Relaxed structures from a DFT study of an adlayer of atomic I on Ru/Si-terminated CsCl-type RuSi(110)

They can include metastable forms and reference structures, such as a clean host or a free molecule. Learned potentials proposed many of the starting structures, and made any amorphous part.

A slab (I5Ru32Si32), relaxed in rev-vdW-DF2 with the first 32 atoms held:
69
Lattice="10.1525 0 0 -3.3842 9.5719 0 0 0 22.5" pbc="T T F"
Ru 0.846 1.196 6
Si 3.384 1.196 6
Ru 5.922 1.196 6
Si 8.46 1.196 6
Si 0 3.59 6
Ru 2.538 3.59 6
Si 5.076 3.59 6
Ru 7.614 3.59 6
Ru -0.846 5.982 6
Si 1.692 5.982 6
Ru 4.23 5.982 6
Si 6.768 5.982 6
Si -1.692 8.375 6
Ru 0.846 8.375 6
Si 3.384 8.375 6
Ru 5.922 8.375 6
Si 0 0 8.072
Ru 2.538 0 8.072
Si 5.076 0 8.072
Ru 7.614 0 8.072
Ru -0.846 2.393 8.072
Si 1.692 2.393 8.072
Ru 4.23 2.393 8.072
Si 6.768 2.393 8.072
Si -1.692 4.786 8.072
Ru 0.846 4.786 8.072
Si 3.384 4.786 8.072
Ru 5.922 4.786 8.072
Ru -2.538 7.179 8.072
Si 0 7.179 8.072
Ru 2.538 7.179 8.072
Si 5.076 7.179 8.072
Ru 0.863 1.19 10.114
Ru 5.921 1.185 10.092
Ru 2.522 3.587 10.098
Ru 7.628 3.594 10.099
Ru -0.86 5.988 10.121
Ru 4.212 5.997 10.096
Ru 0.829 8.388 10.126
Ru 5.922 8.37 10.114
Si 3.382 1.197 10.197
Si 8.466 1.19 10.164
Si 0.004 3.595 10.207
Si 5.072 3.596 10.151
Si 1.684 5.992 10.176
Si 6.759 5.99 10.198
Si -1.699 8.37 10.214
Si 3.384 8.371 10.218
Ru 4.279 2.41 12.132
Si 6.763 2.4 12.15
Ru 5.911 4.748 12.13
Ru 2.555 0.037 12.226
Si 5.106 0.002 12.222
Ru 7.652 0.039 12.167
Ru 9.303 2.335 12.165
Si 1.686 2.419 12.241
Si -1.67 4.765 12.225
Ru 0.901 4.807 12.175
Si 3.396 4.788 12.165
Ru 2.512 7.135 12.19
Ru 7.607 7.128 12.2
Si -0.06 7.209 12.232
Si -3.343 9.544 12.161
Si 5.049 7.191 12.386
I 8.205 1.431 14.608
I 4.673 3.789 14.574
I 1.29 6.264 14.593
I 6.604 7.242 14.79
I 2.709 0.292 14.922

A slab (I6Ru32Si32), relaxed in rev-vdW-DF2 with the first 32 atoms held:
70
Lattice="10.1525 0 0 -3.3842 9.5719 0 0 0 22.5" pbc="T T F"
Ru 0.846 1.196 6
Si 3.384 1.196 6
Ru 5.922 1.196 6
Si 8.46 1.196 6
Si 0 3.59 6
Ru 2.538 3.59 6
Si 5.076 3.59 6
Ru 7.614 3.59 6
Ru -0.846 5.982 6
Si 1.692 5.982 6
Ru 4.23 5.982 6
Si 6.768 5.982 6
Si -1.692 8.375 6
Ru 0.846 8.375 6
Si 3.384 8.375 6
Ru 5.922 8.375 6
Si 0 0 8.072
Ru 2.538 0 8.072
Si 5.076 0 8.072
Ru 7.614 0 8.072
Ru -0.846 2.393 8.072
Si 1.692 2.393 8.072
Ru 4.23 2.393 8.072
Si 6.768 2.393 8.072
Si -1.692 4.786 8.072
Ru 0.846 4.786 8.072
Si 3.384 4.786 8.072
Ru 5.922 4.786 8.072
Ru -2.538 7.179 8.072
Si 0 7.179 8.072
Ru 2.538 7.179 8.072
Si 5.076 7.179 8.072
Ru 0.857 1.188 10.087
Ru 5.944 1.189 10.111
Si -0.005 3.59 10.146
Ru 2.55 3.596 10.082
Ru 7.583 3.605 10.104
Ru -0.848 5.995 10.097
Ru 4.232 5.987 10.129
Ru 0.882 8.357 10.118
Ru 5.927 8.376 10.116
Si 3.394 1.182 10.165
Si 8.468 1.186 10.193
Si 5.073 3.586 10.196
Si 1.692 5.987 10.198
Si 6.764 5.996 10.208
Si -1.687 8.377 10.201
Si 3.398 8.373 10.223
Ru 2.561 0.031 12.148
Ru -0.849 2.445 12.117
Ru 4.171 2.375 12.141
Ru 0.8 4.758 12.121
Ru 7.618 0.048 12.199
Si 1.681 2.383 12.166
Si 6.751 2.391 12.213
Si 3.351 4.743 12.206
Ru 5.897 4.765 12.222
Si 8.421 4.809 12.155
Ru 2.541 7.136 12.242
Ru -2.544 7.218 12.177
Si 5.091 7.197 12.217
Si 1.741 9.535 12.238
Si -0.005 7.159 12.342
Si 0.008 0.016 12.373
I 3.86 0.951 14.568
I 0.405 3.398 14.561
I -1.512 7.069 14.756
I 5.262 9.543 14.784
I 5.687 4.619 14.9
I 2.538 6.869 14.911

A slab (I6Ru32Si32), relaxed in rev-vdW-DF2 with the first 32 atoms held:
70
Lattice="10.1525 0 0 -3.3842 9.5719 0 0 0 22.5" pbc="T T F"
Ru 0.846 1.196 6
Si 3.384 1.196 6
Ru 5.922 1.196 6
Si 8.46 1.196 6
Si 0 3.59 6
Ru 2.538 3.59 6
Si 5.076 3.59 6
Ru 7.614 3.59 6
Ru -0.846 5.982 6
Si 1.692 5.982 6
Ru 4.23 5.982 6
Si 6.768 5.982 6
Si -1.692 8.375 6
Ru 0.846 8.375 6
Si 3.384 8.375 6
Ru 5.922 8.375 6
Si 0 0 8.072
Ru 2.538 0 8.072
Si 5.076 0 8.072
Ru 7.614 0 8.072
Ru -0.846 2.393 8.072
Si 1.692 2.393 8.072
Ru 4.23 2.393 8.072
Si 6.768 2.393 8.072
Si -1.692 4.786 8.072
Ru 0.846 4.786 8.072
Si 3.384 4.786 8.072
Ru 5.922 4.786 8.072
Ru -2.538 7.179 8.072
Si 0 7.179 8.072
Ru 2.538 7.179 8.072
Si 5.076 7.179 8.072
Ru 0.845 1.184 10.082
Ru 5.951 1.168 10.117
Si -0.002 3.594 10.146
Ru 2.549 3.583 10.088
Ru 7.602 3.587 10.097
Ru -0.872 6.006 10.104
Ru 4.232 5.978 10.115
Ru 0.86 8.357 10.111
Ru 5.92 8.373 10.129
Si 3.401 1.192 10.165
Si 8.456 1.194 10.198
Si 5.077 3.584 10.2
Si 1.704 5.979 10.193
Si 6.754 5.982 10.207
Si -1.69 8.38 10.197
Si 3.392 8.363 10.223
Ru 2.536 0.06 12.141
Ru -0.835 2.446 12.12
Ru 4.208 2.362 12.148
Ru 0.795 4.772 12.118
Si 0.029 0.045 12.207
Ru 7.655 0.013 12.242
Si 1.698 2.408 12.167
Ru 5.884 4.778 12.176
Si 8.425 4.816 12.155
Ru -2.527 7.211 12.222
Si -0.004 7.196 12.214
Ru 2.495 7.16 12.199
Si 5.064 7.16 12.216
Si 1.743 9.537 12.238
Si 6.785 2.405 12.339
Si 3.371 4.772 12.373
I 3.782 0.828 14.567
I 0.313 3.275 14.56
I 6.37 3.86 14.756
I 2.907 6.222 14.785
I 7.907 0.104 14.911
I -2.446 7.457 14.899

A slab (I6Ru32Si32), relaxed in rev-vdW-DF2 with the first 32 atoms held:
70
Lattice="10.1525 0 0 -3.3842 9.5719 0 0 0 22.5" pbc="T T F"
Ru 0.846 1.196 6
Si 3.384 1.196 6
Ru 5.922 1.196 6
Si 8.46 1.196 6
Si 0 3.59 6
Ru 2.538 3.59 6
Si 5.076 3.59 6
Ru 7.614 3.59 6
Ru -0.846 5.982 6
Si 1.692 5.982 6
Ru 4.23 5.982 6
Si 6.768 5.982 6
Si -1.692 8.375 6
Ru 0.846 8.375 6
Si 3.384 8.375 6
Ru 5.922 8.375 6
Si 0 0 8.072
Ru 2.538 0 8.072
Si 5.076 0 8.072
Ru 7.614 0 8.072
Ru -0.846 2.393 8.072
Si 1.692 2.393 8.072
Ru 4.23 2.393 8.072
Si 6.768 2.393 8.072
Si -1.692 4.786 8.072
Ru 0.846 4.786 8.072
Si 3.384 4.786 8.072
Ru 5.922 4.786 8.072
Ru -2.538 7.179 8.072
Si 0 7.179 8.072
Ru 2.538 7.179 8.072
Si 5.076 7.179 8.072
Ru 0.823 1.223 10.105
Ru 5.915 1.205 10.095
Ru 2.543 3.59 10.121
Ru 7.617 3.591 10.129
Ru -0.831 5.969 10.107
Ru 4.265 5.962 10.116
Ru 0.853 8.364 10.091
Ru 5.927 8.372 10.085
Si 3.388 1.198 10.183
Si 8.453 1.203 10.185
Si 0.005 3.603 10.223
Si 5.07 3.592 10.225
Si 1.715 5.972 10.202
Si 6.78 5.971 10.196
Si -1.69 8.375 10.153
Si 3.381 8.372 10.162
Ru -2.529 7.242 12.136
Ru 2.567 7.227 12.147
Ru -0.897 9.55 12.118
Ru 4.178 9.556 12.123
Si 10.101 0.017 12.151
Si 1.683 2.394 12.207
Ru 4.197 2.376 12.179
Si 6.754 2.365 12.2
Ru 9.291 2.381 12.225
Si -1.667 4.828 12.239
Ru 0.842 4.834 12.202
Ru 5.961 4.788 12.241
Si 0.044 7.179 12.219
Si 5.13 7.15 12.212
Si 5.027 0.011 12.282
Si 3.388 4.772 12.381
I 3.921 8.13 14.545
I -1.436 8.115 14.578
I 4.575 1.47 14.776
I 1.877 4.713 14.783
I 9.078 2.233 14.902
I 6.27 4.903 14.906

A slab (I6Ru32Si32), relaxed in rev-vdW-DF2 with the first 32 atoms held:
70
Lattice="10.1525 0 0 -3.3842 9.5719 0 0 0 22.5" pbc="T T F"
Ru 0.846 1.196 6
Si 3.384 1.196 6
Ru 5.922 1.196 6
Si 8.46 1.196 6
Si 0 3.59 6
Ru 2.538 3.59 6
Si 5.076 3.59 6
Ru 7.614 3.59 6
Ru -0.846 5.982 6
Si 1.692 5.982 6
Ru 4.23 5.982 6
Si 6.768 5.982 6
Si -1.692 8.375 6
Ru 0.846 8.375 6
Si 3.384 8.375 6
Ru 5.922 8.375 6
Si 0 0 8.072
Ru 2.538 0 8.072
Si 5.076 0 8.072
Ru 7.614 0 8.072
Ru -0.846 2.393 8.072
Si 1.692 2.393 8.072
Ru 4.23 2.393 8.072
Si 6.768 2.393 8.072
Si -1.692 4.786 8.072
Ru 0.846 4.786 8.072
Si 3.384 4.786 8.072
Ru 5.922 4.786 8.072
Ru -2.538 7.179 8.072
Si 0 7.179 8.072
Ru 2.538 7.179 8.072
Si 5.076 7.179 8.072
Ru 0.821 1.219 10.105
Ru 5.922 1.191 10.115
Ru 2.552 3.571 10.112
Ru 7.611 3.586 10.128
Ru -0.849 5.969 10.082
Ru 4.259 5.953 10.117
Si -1.694 8.38 10.146
Ru 0.858 8.367 10.086
Ru 5.909 8.372 10.098
Si 3.397 1.194 10.193
Si 8.447 1.196 10.207
Si 0.003 3.594 10.196
Si 5.083 3.577 10.223
Si 1.709 5.978 10.165
Si 6.764 5.981 10.199
Si 3.385 8.37 10.201
Ru 0.841 4.848 12.14
Ru 2.518 7.147 12.148
Ru -2.526 7.233 12.121
Ru -0.892 9.557 12.118
Si 10.118 0.03 12.155
Ru -0.835 2.425 12.221
Si 1.688 2.41 12.215
Ru 4.187 2.375 12.2
Si 6.756 2.374 12.215
Si -1.663 4.831 12.207
Si 3.436 4.752 12.238
Ru 5.965 4.798 12.242
Si 0.007 7.194 12.166
Ru 4.189 9.567 12.176
Si 5.093 7.192 12.343
Si 1.679 9.559 12.374
I 2.086 5.614 14.567
I -1.375 8.058 14.561
I 4.593 1.436 14.786
I 4.679 8.646 14.755
I -0.755 2.671 14.899
I 6.216 4.884 14.911

A slab (I7Ru32Si32), relaxed in rev-vdW-DF2 with the first 32 atoms held:
71
Lattice="10.1525 0 0 -3.3842 9.5719 0 0 0 22.5" pbc="T T F"
Ru 0.846 1.196 6
Si 3.384 1.196 6
Ru 5.922 1.196 6
Si 8.46 1.196 6
Si 0 3.59 6
Ru 2.538 3.59 6
Si 5.076 3.59 6
Ru 7.614 3.59 6
Ru -0.846 5.982 6
Si 1.692 5.982 6
Ru 4.23 5.982 6
Si 6.768 5.982 6
Si -1.692 8.375 6
Ru 0.846 8.375 6
Si 3.384 8.375 6
Ru 5.922 8.375 6
Si 0 0 8.072
Ru 2.538 0 8.072
Si 5.076 0 8.072
Ru 7.614 0 8.072
Ru -0.846 2.393 8.072
Si 1.692 2.393 8.072
Ru 4.23 2.393 8.072
Si 6.768 2.393 8.072
Si -1.692 4.786 8.072
Ru 0.846 4.786 8.072
Si 3.384 4.786 8.072
Ru 5.922 4.786 8.072
Ru -2.538 7.179 8.072
Si 0 7.179 8.072
Ru 2.538 7.179 8.072
Si 5.076 7.179 8.072
Ru 5.922 1.197 10.09
Ru 2.504 3.622 10.097
Si 5.081 3.591 10.138
Ru 7.651 3.552 10.137
Ru -0.846 5.982 10.127
Ru 4.23 5.982 10.085
Ru 5.956 8.343 10.097
Ru 0.81 8.413 10.137
Si 3.38 8.374 10.138
Ru 0.846 1.196 10.187
Si 3.384 1.197 10.2
Si 8.461 1.196 10.2
Si -0.017 3.581 10.231
Si 1.675 5.997 10.175
Si 6.786 5.968 10.175
Si -1.675 8.384 10.23
Si 1.75 2.516 12.148
Ru 4.25 2.454 12.111
Ru 5.923 4.734 12.108
Ru 2.538 7.231 12.108
Si 6.71 9.448 12.148
Ru 4.21 9.511 12.11
Ru 0.819 4.811 12.223
Si 8.443 4.76 12.2
Si 3.33 4.871 12.194
Si 5.131 7.095 12.195
Ru -2.51 7.153 12.222
Si 0.018 7.205 12.199
Ru 2.534 0.061 12.292
Si 5.101 0.09 12.276
Si 6.744 2.305 12.277
Ru 9.311 2.332 12.292
I 0.843 1.197 14.478
I 4.455 3.969 14.519
I 3.997 7.996 14.518
I 7.84 2.631 14.793
I 0.609 9.327 14.79
I 0.801 5.067 14.895
I 7.642 6.906 14.896

A slab (I7Ru32Si32), relaxed in rev-vdW-DF2 with the first 32 atoms held:
71
Lattice="10.1525 0 0 -3.3842 9.5719 0 0 0 22.5" pbc="T T F"
Ru 0.846 1.196 6
Si 3.384 1.196 6
Ru 5.922 1.196 6
Si 8.46 1.196 6
Si 0 3.59 6
Ru 2.538 3.59 6
Si 5.076 3.59 6
Ru 7.614 3.59 6
Ru -0.846 5.982 6
Si 1.692 5.982 6
Ru 4.23 5.982 6
Si 6.768 5.982 6
Si -1.692 8.375 6
Ru 0.846 8.375 6
Si 3.384 8.375 6
Ru 5.922 8.375 6
Si 0 0 8.072
Ru 2.538 0 8.072
Si 5.076 0 8.072
Ru 7.614 0 8.072
Ru -0.846 2.393 8.072
Si 1.692 2.393 8.072
Ru 4.23 2.393 8.072
Si 6.768 2.393 8.072
Si -1.692 4.786 8.072
Ru 0.846 4.786 8.072
Si 3.384 4.786 8.072
Ru 5.922 4.786 8.072
Ru -2.538 7.179 8.072
Si 0 7.179 8.072
Ru 2.538 7.179 8.072
Si 5.076 7.179 8.072
Ru 0.88 1.17 10.106
Ru 5.929 1.184 10.098
Ru 2.538 3.576 10.078
Ru 7.606 3.593 10.077
Ru -0.868 5.982 10.113
Ru 4.192 5.98 10.066
Ru 0.85 8.37 10.12
Ru 5.935 8.398 10.079
Si 3.39 1.183 10.185
Si 8.459 1.193 10.18
Si 0.007 3.588 10.15
Si 5.08 3.592 10.163
Si 1.694 5.997 10.182
Si 6.722 6.01 10.229
Si -1.707 8.355 10.22
Si 3.436 8.361 10.256
Ru -0.812 2.432 12.101
Ru 4.261 2.416 12.127
Ru 5.881 4.745 12.144
Ru 0.84 4.761 12.107
Si 5.082 0.042 12.177
Ru 7.658 0.032 12.199
Si 1.76 2.356 12.172
Si 8.432 4.747 12.246
Si 3.359 4.874 12.174
Si -0.002 7.157 12.2
Ru 2.526 7.192 12.229
Ru 7.538 7.153 12.21
Ru -0.836 9.55 12.221
Si 6.748 9.503 12.205
Si 6.811 2.427 12.301
Si 5.128 7.366 12.999
I 0.526 3.18 14.525
I 4.503 3.852 14.539
I 7.175 1.15 14.718
I -1.951 5.943 14.661
I 1.817 7.078 14.826
I 2.608 0.077 14.887
I 5.266 7.514 15.616

A slab (I7Ru32Si32), relaxed in rev-vdW-DF2 with the first 32 atoms held:
71
Lattice="10.1525 0 0 -3.3842 9.5719 0 0 0 22.5" pbc="T T F"
Ru 0.846 1.196 6
Si 3.384 1.196 6
Ru 5.922 1.196 6
Si 8.46 1.196 6
Si 0 3.59 6
Ru 2.538 3.59 6
Si 5.076 3.59 6
Ru 7.614 3.59 6
Ru -0.846 5.982 6
Si 1.692 5.982 6
Ru 4.23 5.982 6
Si 6.768 5.982 6
Si -1.692 8.375 6
Ru 0.846 8.375 6
Si 3.384 8.375 6
Ru 5.922 8.375 6
Si 0 0 8.072
Ru 2.538 0 8.072
Si 5.076 0 8.072
Ru 7.614 0 8.072
Ru -0.846 2.393 8.072
Si 1.692 2.393 8.072
Ru 4.23 2.393 8.072
Si 6.768 2.393 8.072
Si -1.692 4.786 8.072
Ru 0.846 4.786 8.072
Si 3.384 4.786 8.072
Ru 5.922 4.786 8.072
Ru -2.538 7.179 8.072
Si 0 7.179 8.072
Ru 2.538 7.179 8.072
Si 5.076 7.179 8.072
Ru 5.922 1.197 10.089
Ru 2.505 3.622 10.097
Si 5.08 3.59 10.138
Ru 7.65 3.553 10.136
Ru -0.846 5.982 10.127
Ru 4.231 5.983 10.085
Ru 5.956 8.343 10.097
Ru 0.811 8.411 10.134
Si 3.38 8.375 10.137
Ru 0.847 1.197 10.187
Si 3.384 1.196 10.199
Si 8.461 1.196 10.199
Si -0.017 3.581 10.23
Si 1.675 5.998 10.175
Si 6.785 5.967 10.175
Si -1.675 8.383 10.229
Si 1.751 2.517 12.149
Ru 4.25 2.453 12.11
Ru 5.922 4.733 12.108
Ru 2.538 7.233 12.108
Ru 4.21 9.512 12.11
Si 6.71 9.45 12.148
Ru 0.818 4.812 12.222
Si 8.442 4.762 12.199
Si 3.329 4.871 12.194
Si 5.131 7.094 12.194
Ru -2.512 7.155 12.222
Si 0.018 7.206 12.199
Ru 2.536 0.059 12.287
Si 5.099 0.089 12.28
Si 6.745 2.304 12.279
Ru 9.31 2.334 12.291
I 0.845 1.204 14.48
I 4.459 3.973 14.516
I 3.998 7.991 14.516
I 7.839 2.629 14.797
I 0.614 9.339 14.799
I 0.81 5.064 14.895
I 7.652 6.904 14.895

A slab (I7Ru32Si32), relaxed in rev-vdW-DF2 with the first 32 atoms held:
71
Lattice="10.1525 0 0 -3.3842 9.5719 0 0 0 22.5" pbc="T T F"
Ru 0.846 1.196 6
Si 3.384 1.196 6
Ru 5.922 1.196 6
Si 8.46 1.196 6
Si 0 3.59 6
Ru 2.538 3.59 6
Si 5.076 3.59 6
Ru 7.614 3.59 6
Ru -0.846 5.982 6
Si 1.692 5.982 6
Ru 4.23 5.982 6
Si 6.768 5.982 6
Si -1.692 8.375 6
Ru 0.846 8.375 6
Si 3.384 8.375 6
Ru 5.922 8.375 6
Si 0 0 8.072
Ru 2.538 0 8.072
Si 5.076 0 8.072
Ru 7.614 0 8.072
Ru -0.846 2.393 8.072
Si 1.692 2.393 8.072
Ru 4.23 2.393 8.072
Si 6.768 2.393 8.072
Si -1.692 4.786 8.072
Ru 0.846 4.786 8.072
Si 3.384 4.786 8.072
Ru 5.922 4.786 8.072
Ru -2.538 7.179 8.072
Si 0 7.179 8.072
Ru 2.538 7.179 8.072
Si 5.076 7.179 8.072
Ru 0.855 1.206 10.102
Ru 2.538 3.59 10.075
Ru 7.614 3.589 10.104
Ru 4.222 5.973 10.102
Ru 0.846 8.375 10.104
Si 3.394 1.206 10.162
Ru 5.971 1.163 10.176
Si 8.466 1.191 10.203
Si 0.005 3.602 10.161
Si 5.071 3.577 10.161
Ru -0.895 6.016 10.176
Si 1.682 5.973 10.162
Si 6.762 5.988 10.204
Si -1.699 8.379 10.204
Si 3.391 8.371 10.204
Ru 5.922 8.375 10.172
Si 0.071 0.097 12.144
Ru 4.2 2.414 12.114
Ru 0.876 4.764 12.115
Si 5.006 7.081 12.144
Ru 2.56 0.03 12.179
Ru -0.822 2.422 12.176
Si 1.724 2.436 12.222
Si 6.823 2.439 12.203
Si 3.352 4.743 12.222
Si 8.406 4.739 12.203
Ru 5.898 4.757 12.176
Ru 2.517 7.149 12.18
Si 0.023 7.242 12.2
Si 1.669 9.509 12.2
Ru 7.566 7.213 12.262
Ru 4.279 9.538 12.262
I 5.926 8.373 14.449
I 6.244 0.983 14.519
I -1.162 6.191 14.517
I 2.61 0.374 14.862
I -0.474 2.579 14.856
I 5.557 4.594 14.857
I 2.473 6.799 14.861

A slab (I8Ru32Si32), relaxed in rev-vdW-DF2 with the first 32 atoms held:
72
Lattice="10.1525 0 0 -3.3842 9.5719 0 0 0 22.5" pbc="T T F"
Ru 0.846 1.196 6
Si 3.384 1.196 6
Ru 5.922 1.196 6
Si 8.46 1.196 6
Si 0 3.59 6
Ru 2.538 3.59 6
Si 5.076 3.59 6
Ru 7.614 3.59 6
Ru -0.846 5.982 6
Si 1.692 5.982 6
Ru 4.23 5.982 6
Si 6.768 5.982 6
Si -1.692 8.375 6
Ru 0.846 8.375 6
Si 3.384 8.375 6
Ru 5.922 8.375 6
Si 0 0 8.072
Ru 2.538 0 8.072
Si 5.076 0 8.072
Ru 7.614 0 8.072
Ru -0.846 2.393 8.072
Si 1.692 2.393 8.072
Ru 4.23 2.393 8.072
Si 6.768 2.393 8.072
Si -1.692 4.786 8.072
Ru 0.846 4.786 8.072
Si 3.384 4.786 8.072
Ru 5.922 4.786 8.072
Ru -2.538 7.179 8.072
Si 0 7.179 8.072
Ru 2.538 7.179 8.072
Si 5.076 7.179 8.072
Ru 0.846 1.196 10.099
Ru 7.615 3.589 10.099
Ru 4.231 5.982 10.099
Ru 0.846 8.375 10.099
Si 3.388 1.201 10.18
Ru 5.923 1.196 10.156
Si 8.458 1.191 10.181
Si 0.004 3.594 10.18
Ru 2.539 3.589 10.156
Si 5.073 3.584 10.18
Ru -0.845 5.982 10.155
Si 1.69 5.978 10.18
Si 6.772 5.987 10.18
Si -1.694 8.37 10.18
Si 3.388 8.38 10.181
Ru 5.923 8.375 10.156
Ru 2.537 0 12.183
Si 0.044 0.063 12.178
Si 1.647 2.331 12.178
Ru -0.847 2.393 12.183
Ru 4.231 2.392 12.179
Si 6.812 2.456 12.178
Si 8.416 4.724 12.177
Ru 0.846 4.786 12.178
Si 3.429 4.849 12.179
Ru 5.922 4.786 12.183
Si 5.031 7.117 12.178
Ru -2.537 7.177 12.178
Si 0.043 7.241 12.179
Ru 2.537 7.179 12.183
Si 1.647 9.51 12.178
Ru 4.231 9.571 12.178
I 5.925 1.196 14.453
I 2.54 3.59 14.453
I -0.844 5.982 14.455
I 5.924 8.375 14.453
I 2.54 -0.001 14.909
I -0.845 2.392 14.909
I 5.923 4.785 14.909
I 2.541 7.179 14.909
